Relaxed structures from a DFT study of these cases:
- a top Ga atom (originally bonded to 3 O) carrying 2 acnac (the surface has 2 H on its O atoms; acnac = 4-iminopent-2-en-2-olate) on bare β-Ga2O3(010)
- the reaction Ga(acnac)* + Hacnac(g) → Ga(acnac)2* + H* (on O) (acnac = 4-iminopent-2-en-2-olate) at a top Ga atom (originally bonded to 3 O) on bare β-Ga2O3(010)
- a top Ga atom (originally bonded to 3 O) carrying 1 acnac (the surface has 1 H on its O atoms; acnac = 4-iminopent-2-en-2-olate) on bare β-Ga2O3(010)

They can include metastable forms and reference structures, such as a clean host or a free molecule. Learned potentials proposed many of the starting structures, and made any amorphous part.

A slab (C10Ga48H18N2O74), relaxed in r2SCAN+rVV10 with the first 40 atoms held:
152
Lattice="11.595 0 0 -2.9132 11.8541 0 0 0 27.5" pbc="T T F"
O 1.456 0.069 6.014
O 7.253 0.069 6.014
O 1.499 3.641 6.036
O 7.296 3.641 6.036
O 4.134 3.983 6
O 9.931 3.983 6
O -1.263 7.878 6
O 4.535 7.878 6
O 1.372 8.219 6.035
O 7.17 8.219 6.035
O 1.416 11.791 6.014
O 7.213 11.791 6.014
Ga 1.415 1.8 6.404
Ga 7.213 1.8 6.404
Ga -0.049 4.481 6.366
Ga 5.748 4.481 6.366
Ga 2.92 7.38 6.366
Ga 8.718 7.38 6.366
Ga 1.456 10.06 6.404
Ga 7.253 10.06 6.404
Ga 4.34 0.983 7.488
Ga 10.137 0.983 7.488
Ga 3.006 4.064 7.471
Ga 8.803 4.064 7.471
Ga -0.135 7.796 7.471
Ga 5.663 7.796 7.471
Ga -1.469 10.877 7.488
Ga 4.329 10.877 7.488
O 0.099 5.854 7.574
O 5.896 5.854 7.574
O 2.772 6.006 7.574
O 8.57 6.006 7.574
O 0.068 2.008 7.723
O 5.866 2.008 7.723
O 2.818 2.07 7.684
O 8.616 2.07 7.684
O 0.053 9.79 7.684
O 5.85 9.79 7.684
O 2.803 9.852 7.722
O 8.6 9.852 7.722
O 4.182 4.079 9.04
O 9.98 4.073 9.049
O -1.323 7.798 9.049
O 4.474 7.788 9.041
O 4.291 0.012 9.111
O 10.095 0.036 9.12
O 1.549 3.874 9.106
O 7.351 3.868 9.112
O 1.305 8.001 9.125
O 7.098 7.995 9.116
O -1.416 11.842 9.103
Ga 7.133 1.861 9.245
Ga 0.005 4.914 9.188
Ga 5.802 4.91 9.184
Ga 2.854 6.952 9.176
Ga 8.647 6.96 9.169
Ga 1.572 9.976 9.234
Ga 7.323 9.987 9.242
O 4.369 11.806 9.157
Ga 1.327 1.895 9.257
Ga 2.981 4.016 10.513
Ga 8.768 4.013 10.507
Ga -0.131 7.831 10.516
Ga 5.654 7.84 10.516
O 2.772 2.069 10.64
Ga -1.462 10.863 10.634
Ga 4.298 1.018 10.652
Ga 10.11 1.037 10.67
O 0.147 1.865 10.75
O 5.92 1.866 10.709
O 8.552 2.064 10.669
O 0.019 5.935 10.696
O 2.775 5.923 10.66
O 5.861 5.933 10.687
O 8.611 5.934 10.673
O 0.1 9.797 10.696
O 5.893 9.797 10.666
O 2.751 9.959 10.746
O 8.533 9.977 10.726
Ga 4.36 10.871 10.77
O 4.213 4.049 12.011
O 10.007 4.028 12.029
O 4.398 7.812 12.031
O 1.48 3.885 12.084
O 7.285 3.87 12.109
O -1.39 7.902 12.053
O 1.365 7.96 12.123
O 7.163 7.993 12.107
O 4.253 0.016 12.233
O 10.018 0.052 12.238
Ga 8.671 6.94 12.212
Ga 1.535 9.966 12.22
Ga 6.949 1.87 12.335
Ga -0.016 4.943 12.29
Ga 5.764 4.952 12.277
Ga 2.865 6.832 12.275
Ga 7.35 10.003 12.296
O -1.365 11.795 12.266
Ga 1.207 1.899 12.402
O 4.343 11.801 12.404
Ga 8.732 3.989 13.329
Ga 5.697 7.823 13.337
Ga 2.909 4.083 13.353
Ga -0.056 7.686 13.358
Ga -1.435 10.452 13.502
O 5.693 2.22 13.638
O 5.809 9.645 13.567
Ga 4.232 1.2 13.689
O 2.737 2.286 13.684
O 2.769 9.792 13.736
Ga 10.094 1.119 13.772
O -0.012 2.071 13.756
O 8.568 2.252 13.833
O 2.869 5.825 13.786
O 8.468 5.807 13.758
O -0.152 5.967 13.79
O 5.987 6.066 13.768
O 0.078 9.49 13.784
O 8.545 9.849 13.765
H 7.438 5.917 13.937
Ga 4.362 10.75 14.046
H 2.24 9.717 14.54
H 7.4 1.252 14.909
H 6.705 10.754 14.904
O 3.623 0.001 15.001
N 6.829 0.449 15.193
N 6.8 11.728 15.194
O 4.649 9.733 15.851
C 1.059 11.435 16.193
C 6.218 0.649 16.313
H -0.29 9.798 16.317
H 9.75 2.21 16.376
C 9.535 0.088 16.485
H 7.426 2.383 16.761
C 2.25 11.658 16.825
H 5.676 2.596 16.942
C -0.042 10.693 16.892
H -0.939 11.318 16.924
C 10.057 1.385 17.024
H 11.15 1.379 17.001
C 5.123 9.982 17.003
C 6.506 1.9 17.088
C 6.003 11.025 17.352
H 4.939 8.055 17.87
H 0.232 10.4 17.904
H 2.28 11.436 17.885
H 9.716 1.58 18.038
H 3.532 9.077 18.094
C 4.624 9.076 18.098
H 6.56 1.681 18.156
H 6.142 11.192 18.412
H 4.996 9.352 19.083

A slab (C10Ga48H18N2O74), relaxed in r2SCAN+rVV10 with the first 40 atoms held:
152
Lattice="11.595 0 0 -2.9132 11.8541 0 0 0 27.5" pbc="T T F"
O 1.456 0.069 6.014
O 7.253 0.069 6.014
O 1.499 3.641 6.036
O 7.296 3.641 6.036
O 4.134 3.983 6
O 9.931 3.983 6
O -1.263 7.878 6
O 4.535 7.878 6
O 1.372 8.219 6.035
O 7.17 8.219 6.035
O 1.416 11.791 6.014
O 7.213 11.791 6.014
Ga 1.415 1.8 6.404
Ga 7.213 1.8 6.404
Ga -0.049 4.481 6.366
Ga 5.748 4.481 6.366
Ga 2.92 7.38 6.366
Ga 8.718 7.38 6.366
Ga 1.456 10.06 6.404
Ga 7.253 10.06 6.404
Ga 4.34 0.983 7.488
Ga 10.137 0.983 7.488
Ga 3.006 4.064 7.471
Ga 8.803 4.064 7.471
Ga -0.135 7.796 7.471
Ga 5.663 7.796 7.471
Ga -1.469 10.877 7.488
Ga 4.329 10.877 7.488
O 0.099 5.854 7.574
O 5.896 5.854 7.574
O 2.772 6.006 7.574
O 8.57 6.006 7.574
O 0.068 2.008 7.723
O 5.866 2.008 7.723
O 2.818 2.07 7.684
O 8.616 2.07 7.684
O 0.053 9.79 7.684
O 5.85 9.79 7.684
O 2.803 9.852 7.722
O 8.6 9.852 7.722
O 4.185 4.083 9.036
O 9.982 4.069 9.046
O -1.329 7.799 9.045
O 4.47 7.785 9.04
O 4.291 0.012 9.112
O 10.101 0.036 9.119
O 1.551 3.874 9.105
O 7.355 3.871 9.11
O 1.301 8 9.13
O 7.095 7.994 9.119
O -1.417 11.837 9.103
Ga 7.137 1.864 9.245
Ga 0.002 4.914 9.186
Ga 5.809 4.909 9.179
Ga 2.849 6.952 9.176
Ga 8.645 6.953 9.182
Ga 1.571 9.974 9.236
Ga 7.326 9.988 9.24
O 4.374 11.805 9.158
Ga 1.332 1.89 9.252
Ga 2.979 4.008 10.499
Ga 8.781 4.02 10.519
Ga -0.156 7.826 10.522
Ga 5.654 7.845 10.508
O 2.775 2.062 10.636
Ga -1.461 10.855 10.631
Ga 4.311 1.02 10.653
Ga 10.113 1.049 10.662
O 0.157 1.864 10.746
O 5.931 1.868 10.713
O 8.552 2.063 10.661
O 0.029 5.933 10.694
O 2.782 5.921 10.664
O 5.85 5.936 10.69
O 8.612 5.935 10.681
O 0.099 9.789 10.701
O 5.901 9.8 10.675
O 2.753 9.968 10.745
O 8.534 9.965 10.727
Ga 4.363 10.879 10.776
O 4.219 4.021 11.987
O 10.022 3.982 12.023
O 4.379 7.858 12.014
O 1.494 3.89 12.088
O 7.303 3.878 12.085
O -1.397 7.876 12.065
O 1.378 7.971 12.133
O 7.149 7.957 12.139
O 4.258 0.016 12.233
O 10.024 0.065 12.228
Ga 5.788 4.898 12.229
Ga 1.543 9.967 12.221
Ga 6.994 1.889 12.337
Ga -0.033 4.928 12.283
Ga 2.859 6.853 12.254
Ga 8.664 6.867 12.297
Ga 7.356 10.016 12.29
O -1.362 11.782 12.262
Ga 1.21 1.879 12.396
O 4.345 11.811 12.409
Ga 2.915 4.039 13.324
Ga 5.696 7.887 13.308
Ga 8.732 4.072 13.363
Ga -0.064 7.677 13.358
Ga -1.442 10.43 13.492
O 5.699 2.254 13.613
O 5.808 9.685 13.573
Ga 4.265 1.197 13.687
Ga 10.085 1.158 13.748
O 2.747 2.259 13.689
O 0.008 2.066 13.758
O 8.562 2.285 13.786
O 3.068 5.803 13.78
O 8.542 5.81 13.771
O 0.06 5.958 13.782
O 5.578 6.064 13.779
O 0.074 9.483 13.793
O 2.772 9.81 13.75
O 8.531 9.857 13.763
H 4.558 5.943 13.951
Ga 4.356 10.788 14.064
H 2.222 9.761 14.542
H 7.41 1.3 14.886
H 6.702 10.793 14.898
O 0.779 11.844 15.004
N 6.838 0.503 15.193
N 6.8 11.769 15.179
O 4.655 9.784 15.863
C 1.107 11.481 16.219
C 6.245 0.727 16.318
H 9.69 2.269 16.372
H -0.237 9.844 16.369
C 9.547 0.142 16.468
H 7.428 2.499 16.679
H 11.159 1.476 16.875
C 0.003 10.753 16.926
H -0.897 11.374 16.934
C 2.284 11.749 16.86
C 10.072 1.447 16.985
H 5.688 2.665 16.969
C 5.13 10.049 17.013
C 6.545 1.993 17.065
C 6.016 11.089 17.348
H 4.967 8.141 17.924
H 0.268 10.486 17.947
H 2.304 11.574 17.93
H 9.8 1.622 18.023
H 6.672 1.783 18.129
H 3.536 9.142 18.096
C 4.627 9.161 18.119
H 6.161 11.266 18.406
H 4.976 9.467 19.103

A slab (C10Ga48H18N2O74), relaxed in r2SCAN+rVV10 with the first 40 atoms held:
152
Lattice="11.595 0 0 -2.9132 11.8541 0 0 0 27.5" pbc="T T F"
O 1.456 0.069 6.014
O 7.253 0.069 6.014
O 1.499 3.641 6.036
O 7.296 3.641 6.036
O 4.134 3.983 6
O 9.931 3.983 6
O -1.263 7.878 6
O 4.535 7.878 6
O 1.372 8.219 6.035
O 7.17 8.219 6.035
O 1.416 11.791 6.014
O 7.213 11.791 6.014
Ga 1.415 1.8 6.404
Ga 7.213 1.8 6.404
Ga -0.049 4.481 6.366
Ga 5.748 4.481 6.366
Ga 2.92 7.38 6.366
Ga 8.718 7.38 6.366
Ga 1.456 10.06 6.404
Ga 7.253 10.06 6.404
Ga 4.34 0.983 7.488
Ga 10.137 0.983 7.488
Ga 3.006 4.064 7.471
Ga 8.803 4.064 7.471
Ga -0.135 7.796 7.471
Ga 5.663 7.796 7.471
Ga -1.469 10.877 7.488
Ga 4.329 10.877 7.488
O 0.099 5.854 7.574
O 5.896 5.854 7.574
O 2.772 6.006 7.574
O 8.57 6.006 7.574
O 0.068 2.008 7.723
O 5.866 2.008 7.723
O 2.818 2.07 7.684
O 8.616 2.07 7.684
O 0.053 9.79 7.684
O 5.85 9.79 7.684
O 2.803 9.852 7.722
O 8.6 9.852 7.722
O 4.171 4.074 9.038
O 9.981 4.088 9.05
O 4.47 7.778 9.041
O 4.294 0.023 9.13
O 10.104 0.015 9.095
O 1.53 3.874 9.112
O 7.35 3.869 9.106
O -1.321 7.803 9.059
O 1.309 8.012 9.14
O 7.092 7.98 9.107
O -1.414 11.846 9.086
Ga -0.003 4.936 9.199
Ga 5.797 4.895 9.167
Ga 2.848 6.951 9.178
Ga 8.652 6.953 9.181
Ga 1.583 9.988 9.242
Ga 7.318 9.97 9.233
O 4.378 11.803 9.17
Ga 1.332 1.894 9.253
Ga 7.134 1.859 9.264
Ga 2.951 4.003 10.497
Ga 8.77 4.014 10.512
Ga 5.657 7.814 10.505
Ga -0.136 7.855 10.533
Ga 10.111 1.04 10.615
O 2.768 2.056 10.636
O 8.581 2.074 10.619
Ga -1.476 10.858 10.597
Ga 4.306 1.021 10.691
O 2.728 5.908 10.651
O 5.845 5.902 10.68
O 8.642 5.944 10.693
O -0.002 5.96 10.715
O 0.105 9.805 10.706
O 5.88 9.786 10.67
O 8.526 9.948 10.714
O 0.159 1.832 10.753
O 5.945 1.839 10.754
O 2.766 9.989 10.757
Ga 4.373 10.908 10.813
O 4.157 4.043 11.988
O 10.013 3.994 12.042
O 4.371 7.748 12.013
O 1.435 3.856 12.104
O 7.291 3.869 12.063
O 7.126 7.936 12.07
O -1.402 7.972 12.122
O 1.375 7.983 12.149
O 9.975 0.031 12.16
Ga 5.743 4.855 12.218
Ga 1.584 9.988 12.236
O 4.249 0.034 12.296
Ga -0.038 4.946 12.294
Ga 2.83 6.792 12.275
Ga 8.673 6.919 12.271
Ga 7.273 9.98 12.267
O -1.39 11.714 12.257
Ga 1.184 1.837 12.414
Ga 6.943 1.881 12.437
O 4.358 11.822 12.474
Ga 2.874 4.043 13.348
Ga 8.706 4.061 13.332
Ga 5.673 7.812 13.285
Ga -1.525 10.208 13.307
Ga -0.02 7.698 13.403
O 5.769 9.595 13.526
Ga 9.959 1.143 13.636
O 5.622 2.361 13.619
O 2.698 2.243 13.669
O 8.441 9.789 13.732
Ga 4.271 1.207 13.769
O -0.047 1.909 13.785
O 8.503 2.283 13.756
O 2.892 5.79 13.792
O 8.437 5.818 13.759
O -0.106 5.973 13.797
O 5.939 6.017 13.765
O 2.75 9.883 13.775
H 6.968 5.934 13.934
O 0.05 9.506 13.863
Ga 4.467 10.79 14.138
H 2.146 10.125 14.494
O 6.421 11.723 14.966
O 6.407 0.306 15.149
H 2.672 0.116 15.312
H 0.232 0.4 15.297
N 3.667 0.306 15.383
C 7.168 11.102 15.841
N 4.476 9.723 15.882
H 8.304 1.871 16.139
H 3.643 9.177 16.072
C 8.522 11.67 16.135
C 6.429 0.9 16.278
H -2.387 10.873 16.419
C 3.971 0.746 16.6
C 6.741 10.044 16.616
C 5.475 9.418 16.666
C 7.719 1.343 16.891
H 11.348 0.506 16.982
C 5.252 1.141 16.991
H 8.297 0.475 17.216
H 2.084 1.505 17.238
H 7.478 9.657 17.308
H 6.05 7.556 17.545
C 2.861 0.83 17.606
H 7.537 1.987 17.75
H 4.314 7.892 17.658
C 5.306 8.34 17.702
H -0.509 11.701 17.737
H 5.349 1.598 17.965
H 3.214 1.182 18.572
H 5.47 8.744 18.703

A slab (C10Ga48H18N2O74), relaxed in r2SCAN+rVV10 with the first 40 atoms held:
152
Lattice="11.595 0 0 -2.9132 11.8541 0 0 0 27.5" pbc="T T F"
O 1.456 0.069 6.014
O 7.253 0.069 6.014
O 1.499 3.641 6.036
O 7.296 3.641 6.036
O 4.134 3.983 6
O 9.931 3.983 6
O -1.263 7.878 6
O 4.535 7.878 6
O 1.372 8.219 6.035
O 7.17 8.219 6.035
O 1.416 11.791 6.014
O 7.213 11.791 6.014
Ga 1.415 1.8 6.404
Ga 7.213 1.8 6.404
Ga -0.049 4.481 6.366
Ga 5.748 4.481 6.366
Ga 2.92 7.38 6.366
Ga 8.718 7.38 6.366
Ga 1.456 10.06 6.404
Ga 7.253 10.06 6.404
Ga 4.34 0.983 7.488
Ga 10.137 0.983 7.488
Ga 3.006 4.064 7.471
Ga 8.803 4.064 7.471
Ga -0.135 7.796 7.471
Ga 5.663 7.796 7.471
Ga -1.469 10.877 7.488
Ga 4.329 10.877 7.488
O 0.099 5.854 7.574
O 5.896 5.854 7.574
O 2.772 6.006 7.574
O 8.57 6.006 7.574
O 0.068 2.008 7.723
O 5.866 2.008 7.723
O 2.818 2.07 7.684
O 8.616 2.07 7.684
O 0.053 9.79 7.684
O 5.85 9.79 7.684
O 2.803 9.852 7.722
O 8.6 9.852 7.722
O 4.179 4.08 9.041
O 9.982 4.073 9.049
O 4.47 7.778 9.04
O 4.292 0.016 9.116
O 10.1 0.027 9.105
O 1.542 3.873 9.11
O 7.354 3.87 9.104
O -1.323 7.799 9.051
O 1.306 8.003 9.133
O 7.098 7.989 9.116
O -1.418 11.84 9.102
Ga 7.134 1.861 9.246
Ga 0.001 4.92 9.19
Ga 5.804 4.904 9.172
Ga 2.849 6.947 9.18
Ga 8.65 6.954 9.179
Ga 1.58 9.979 9.237
Ga 7.325 9.981 9.25
O 4.374 11.806 9.165
Ga 1.328 1.891 9.258
Ga 2.967 4.008 10.505
Ga 8.773 4.016 10.51
Ga -0.139 7.838 10.523
Ga 5.655 7.841 10.505
Ga 10.112 1.045 10.632
O 2.769 2.068 10.639
O 8.559 2.069 10.648
Ga -1.464 10.855 10.627
Ga 4.302 1.024 10.657
O 5.925 1.871 10.715
O 0.018 5.94 10.701
O 2.755 5.911 10.663
O 5.855 5.927 10.679
O 8.623 5.934 10.683
O 0.108 9.799 10.7
O 5.887 9.79 10.666
O 2.768 9.972 10.743
O 8.527 9.977 10.74
O 0.151 1.86 10.755
Ga 4.374 10.893 10.8
O 4.184 4.039 12.007
O 10.015 3.997 12.039
O 4.389 7.767 12.024
O 1.457 3.864 12.12
O 7.287 3.877 12.071
O -1.395 7.91 12.068
O 1.375 7.974 12.135
O 7.163 7.978 12.111
O 4.255 0.031 12.244
O 9.991 0.055 12.189
Ga 5.753 4.895 12.217
Ga 1.567 9.978 12.212
Ga 6.96 1.884 12.349
Ga -0.03 4.948 12.291
Ga 2.842 6.812 12.281
Ga 8.674 6.907 12.262
Ga 7.338 10.013 12.328
O -1.354 11.781 12.255
Ga 1.199 1.87 12.417
O 4.355 11.826 12.44
Ga 8.712 4.07 13.334
Ga 5.692 7.859 13.297
Ga 2.895 4.065 13.365
Ga -0.054 7.698 13.366
O 5.792 9.645 13.542
Ga -1.449 10.422 13.474
O 5.682 2.28 13.623
Ga 4.258 1.208 13.704
Ga 10.01 1.165 13.666
O 2.734 2.265 13.707
O 2.752 9.873 13.749
O -0.005 1.936 13.805
O 8.533 2.302 13.779
O 2.918 5.812 13.8
O 8.443 5.822 13.762
O -0.091 5.975 13.792
O 5.948 6.05 13.766
O 0.069 9.496 13.815
O 8.52 9.899 13.797
H 6.974 5.958 13.941
Ga 4.421 10.8 14.138
H 2.126 9.999 14.475
H 7.401 1.33 14.95
O 0.836 11.845 15.049
O 6.418 11.806 14.998
N 6.804 0.553 15.247
H 0.178 0.507 15.829
N 4.48 9.696 15.872
H 3.756 8.993 15.973
C 6.91 11.557 16.175
C 1.141 11.515 16.278
C 6.275 0.764 16.406
H -0.177 9.856 16.406
C 10.993 0.533 16.595
H 10.692 1.584 16.658
H 7.715 2.283 16.928
C 5.293 9.728 16.89
C 2.297 11.817 16.947
H 6.021 2.795 16.968
C 6.394 10.616 17.042
C 0.042 10.766 16.97
H -0.867 11.371 16.966
C 6.704 1.97 17.192
H 11.39 0.221 17.558
H 4.288 8.054 17.807
C 5.066 8.78 18.037
H 0.298 10.504 17.995
H 6.93 10.516 17.977
H 2.297 11.648 18.017
H 6.645 1.78 18.264
H 5.986 8.249 18.282
H 4.768 9.341 18.926

A slab (C10Ga48H18N2O74), relaxed in r2SCAN+rVV10 with the first 40 atoms held:
152
Lattice="11.595 0 0 -2.9132 11.8541 0 0 0 27.5" pbc="T T F"
O 1.456 0.069 6.014
O 7.253 0.069 6.014
O 1.499 3.641 6.036
O 7.296 3.641 6.036
O 4.134 3.983 6
O 9.931 3.983 6
O -1.263 7.878 6
O 4.535 7.878 6
O 1.372 8.219 6.035
O 7.17 8.219 6.035
O 1.416 11.791 6.014
O 7.213 11.791 6.014
Ga 1.415 1.8 6.404
Ga 7.213 1.8 6.404
Ga -0.049 4.481 6.366
Ga 5.748 4.481 6.366
Ga 2.92 7.38 6.366
Ga 8.718 7.38 6.366
Ga 1.456 10.06 6.404
Ga 7.253 10.06 6.404
Ga 4.34 0.983 7.488
Ga 10.137 0.983 7.488
Ga 3.006 4.064 7.471
Ga 8.803 4.064 7.471
Ga -0.135 7.796 7.471
Ga 5.663 7.796 7.471
Ga -1.469 10.877 7.488
Ga 4.329 10.877 7.488
O 0.099 5.854 7.574
O 5.896 5.854 7.574
O 2.772 6.006 7.574
O 8.57 6.006 7.574
O 0.068 2.008 7.723
O 5.866 2.008 7.723
O 2.818 2.07 7.684
O 8.616 2.07 7.684
O 0.053 9.79 7.684
O 5.85 9.79 7.684
O 2.803 9.852 7.722
O 8.6 9.852 7.722
O 4.2 4.083 9.042
O 10.004 4.09 9.019
O -1.344 7.776 9.037
O 4.288 0.02 9.127
O 10.103 0.018 9.117
O 1.579 3.878 9.09
O 7.345 3.876 9.144
O 4.479 7.781 9.053
O 1.289 7.986 9.107
O 7.116 7.992 9.149
O -1.417 11.834 9.112
O 4.34 11.826 9.124
Ga 1.344 1.886 9.238
Ga 0.034 4.906 9.175
Ga 5.809 4.932 9.188
Ga 8.637 6.924 9.195
Ga 2.853 6.96 9.17
Ga 1.536 9.975 9.194
Ga 7.123 1.877 9.299
Ga 7.319 9.977 9.28
Ga 2.996 4.022 10.506
Ga 8.839 3.988 10.485
Ga -0.166 7.788 10.492
Ga 5.658 7.884 10.544
Ga 10.132 1.041 10.641
O 2.78 2.077 10.636
O 8.616 2.093 10.589
O 0.059 9.772 10.632
O 5.848 9.78 10.6
Ga 4.297 1.01 10.692
O 0.152 1.894 10.72
O 0.041 5.91 10.686
O 2.857 5.94 10.664
O 8.595 5.89 10.702
O 5.87 5.979 10.694
O 2.71 9.937 10.73
Ga 4.32 10.81 10.665
Ga -1.459 10.904 10.687
O 5.918 1.85 10.802
O 8.539 10.016 10.785
O 1.506 3.936 12.042
O 4.252 4.017 12.009
O -1.356 7.835 12.042
O 9.995 4.01 12.054
O 4.47 7.885 12.145
O 1.443 7.952 12.074
Ga 1.355 9.952 12.081
O 1.593 0.016 12.25
O 7.164 3.769 12.241
Ga 5.767 4.968 12.229
O 7.278 8.024 12.249
O 4.461 11.85 12.232
O 10.008 0.075 12.271
Ga 1.275 1.927 12.335
Ga -0.026 4.946 12.302
Ga 8.712 6.85 12.297
Ga 2.933 6.862 12.263
O 1.389 11.825 12.255
H 5.423 11.75 12.434
Ga 7.75 10.015 12.519
Ga 6.773 1.837 12.551
Ga 8.676 4.006 13.349
Ga 2.924 4.103 13.323
Ga 0.001 7.726 13.33
Ga 5.762 7.957 13.452
O 2.745 2.34 13.634
O 0.293 9.519 13.646
O 6.174 9.798 13.615
Ga 10.091 1.299 13.664
O 0.023 2.162 13.68
O 8.517 2.234 13.821
O 2.977 5.84 13.767
O 8.484 5.765 13.795
O -0.027 6.001 13.787
O 5.981 6.063 13.762
Ga 4.023 1.004 13.881
O 8.934 10.059 13.935
Ga -1.06 10.878 13.874
O 5.669 1.729 14.002
H 6.986 5.932 13.955
O 0.037 11.838 14.951
Ga 6.05 10.285 15.341
O 9.917 0.225 15.366
O 5.162 8.378 15.38
H 3.647 6.149 15.61
H 7.093 0.15 15.651
H -0.08 2.425 15.701
N 4.387 11.034 15.886
C 4.227 8.058 16.249
H 1.435 11.123 16.238
C 10.687 0.606 16.384
C 10.896 2.067 16.537
H 9.933 2.582 16.475
C 4.044 6.614 16.524
H 7.423 8.532 16.533
C 3.431 10.415 16.548
N 7.334 9.541 16.558
H 5.011 6.149 16.724
C 3.446 9.024 16.844
C 2.246 11.202 16.987
H 5.398 0.407 17.083
H -1.287 9.482 17.179
C 8.313 10.161 17.159
C 8.389 11.572 17.226
H 3.359 6.443 17.352
H -0.214 2.297 17.483
H 2.681 8.674 17.524
C -2.185 9.373 17.797
H 0.4 0.139 17.94
H 9.164 8.315 17.875
H 1.858 10.823 17.932
H -1.945 9.768 18.784

A slab (C10Ga48H18N2O74), relaxed in r2SCAN+rVV10 with the first 40 atoms held:
152
Lattice="11.595 0 0 -2.9132 11.8541 0 0 0 27.5" pbc="T T F"
O 1.456 0.069 6.014
O 7.253 0.069 6.014
O 1.499 3.641 6.036
O 7.296 3.641 6.036
O 4.134 3.983 6
O 9.931 3.983 6
O -1.263 7.878 6
O 4.535 7.878 6
O 1.372 8.219 6.035
O 7.17 8.219 6.035
O 1.416 11.791 6.014
O 7.213 11.791 6.014
Ga 1.415 1.8 6.404
Ga 7.213 1.8 6.404
Ga -0.049 4.481 6.366
Ga 5.748 4.481 6.366
Ga 2.92 7.38 6.366
Ga 8.718 7.38 6.366
Ga 1.456 10.06 6.404
Ga 7.253 10.06 6.404
Ga 4.34 0.983 7.488
Ga 10.137 0.983 7.488
Ga 3.006 4.064 7.471
Ga 8.803 4.064 7.471
Ga -0.135 7.796 7.471
Ga 5.663 7.796 7.471
Ga -1.469 10.877 7.488
Ga 4.329 10.877 7.488
O 0.099 5.854 7.574
O 5.896 5.854 7.574
O 2.772 6.006 7.574
O 8.57 6.006 7.574
O 0.068 2.008 7.723
O 5.866 2.008 7.723
O 2.818 2.07 7.684
O 8.616 2.07 7.684
O 0.053 9.79 7.684
O 5.85 9.79 7.684
O 2.803 9.852 7.722
O 8.6 9.852 7.722
O 4.201 4.083 9.042
O 10.007 4.09 9.018
O -1.346 7.776 9.036
O 4.287 0.02 9.127
O 10.103 0.019 9.114
O 1.58 3.879 9.091
O 7.346 3.876 9.145
O 4.479 7.779 9.054
O 1.288 7.986 9.109
O 7.113 7.989 9.148
O -1.419 11.835 9.111
O 4.339 11.826 9.126
Ga 1.345 1.888 9.239
Ga 0.037 4.907 9.175
Ga 5.81 4.932 9.188
Ga 8.635 6.923 9.195
Ga 2.852 6.958 9.171
Ga 1.536 9.975 9.194
Ga 7.121 1.877 9.3
Ga 7.317 9.975 9.276
Ga 3 4.022 10.508
Ga 8.844 3.989 10.483
Ga -0.17 7.79 10.492
Ga 5.656 7.88 10.547
Ga 10.134 1.051 10.631
O 2.781 2.08 10.636
O 8.615 2.097 10.588
O 0.056 9.772 10.632
O 5.85 9.779 10.599
Ga 4.295 1.009 10.692
O 0.153 1.9 10.723
O 0.041 5.913 10.686
O 2.85 5.937 10.666
O 8.597 5.89 10.704
O 5.876 5.974 10.694
O 2.709 9.939 10.731
Ga 4.321 10.808 10.666
Ga -1.466 10.9 10.683
O 5.915 1.851 10.806
O 8.536 10.006 10.778
O 4.253 4.02 12.013
O -1.358 7.836 12.042
O 1.499 3.933 12.053
O 10 4.003 12.052
O 4.471 7.871 12.133
O 1.443 7.956 12.081
Ga 1.353 9.951 12.082
O 1.592 0.021 12.239
O 7.382 0.001 12.228
O 10.007 0.072 12.25
Ga 5.768 4.973 12.235
Ga 1.272 1.931 12.344
O 7.157 3.762 12.259
Ga -0.029 4.953 12.302
Ga 2.931 6.861 12.266
Ga 8.707 6.853 12.299
O 7.269 8.022 12.258
O 1.386 11.824 12.256
H 5.436 11.766 12.409
Ga 7.712 10.003 12.498
Ga 6.77 1.835 12.554
Ga 8.683 4.005 13.349
Ga 2.923 4.108 13.327
Ga -0.002 7.728 13.331
Ga 5.741 7.959 13.468
O 2.756 2.341 13.632
O 0.278 9.524 13.643
O 6.129 9.807 13.578
Ga 10.107 1.259 13.666
O 0.033 2.131 13.712
O 8.533 2.232 13.821
O 2.974 5.842 13.772
O 8.492 5.764 13.793
O -0.032 6.004 13.789
O 5.982 6.064 13.768
Ga 4.02 0.997 13.884
O 8.914 10.071 13.907
Ga -1.071 10.884 13.856
O 5.687 1.678 14.024
H 6.983 5.939 13.966
O 0.016 11.842 14.947
O 4.971 8.427 15.267
Ga 5.838 10.384 15.259
N 9.672 0.312 15.508
H 6.712 0.053 15.552
H 3.76 6.059 15.642
H 9 1.054 15.713
H 0.011 2.322 15.845
N 4.101 10.964 15.805
H 9.206 7.979 16.04
C 4.181 8.022 16.225
C 10.794 0.446 16.324
O 7.166 9.443 16.272
H 1.284 11.091 16.308
C 4.158 6.573 16.526
H -1.201 9.23 16.529
C 8.35 9.872 16.456
C 3.248 10.305 16.573
C 8.685 11.24 16.629
C -0.425 1.826 16.727
H 5.179 6.216 16.676
C 9.393 8.832 16.693
C 3.385 8.932 16.895
H 10.288 2.398 17.031
H -1.93 11.455 17.037
C 2.061 11.038 17.094
H 5.229 0.214 17.35
H 3.545 6.351 17.397
H 0.305 1.823 17.532
H 2.721 8.54 17.652
H 9.322 8.484 17.729
H 1.637 10.538 17.963
